Relaxed surfaces of HgGa2Se2 (P-6m2)

Miller indices refer to the conventional cell with roughly a = 3.8 Å, c = 10.7 Å. A slab's termination, or an adsorbate's site, needn't be the most stable one. Unless it was free, the lattice is the bulk crystal's, which may come from another functional.

A (0001) slab (2 Ga, 1 Hg and 2 Se atoms), relaxed in r2SCAN+rVV10 with the first 2 atoms held:
5
Lattice="3.7255 0 0 -1.8627 3.2263 0 0 0 21.9957" pbc="T T F"
Se 0 0 10.143
Ga 0 2.151 11.319
Hg 0 2.151 7.07
Ga 0 2.151 13.751
Se 0 0 14.924

A (0001) slab (4 Ga, 2 Hg and 4 Se atoms), relaxed in r2SCAN+rVV10:
10
Lattice="3.7255 0 0 0 6.4527 0 0 0 25.0684" pbc="T T F"
Hg 1.863 5.349 7.079
Se 0 0.012 10.144
Se 1.863 3.229 10.147
Ga 0 2.157 11.326
Ga 1.863 5.384 11.312
Ga 1.863 5.384 13.743
Ga 0 2.158 13.756
Se 0 0.002 14.921
Se 1.863 3.239 14.924
Hg 0 2.123 17.989
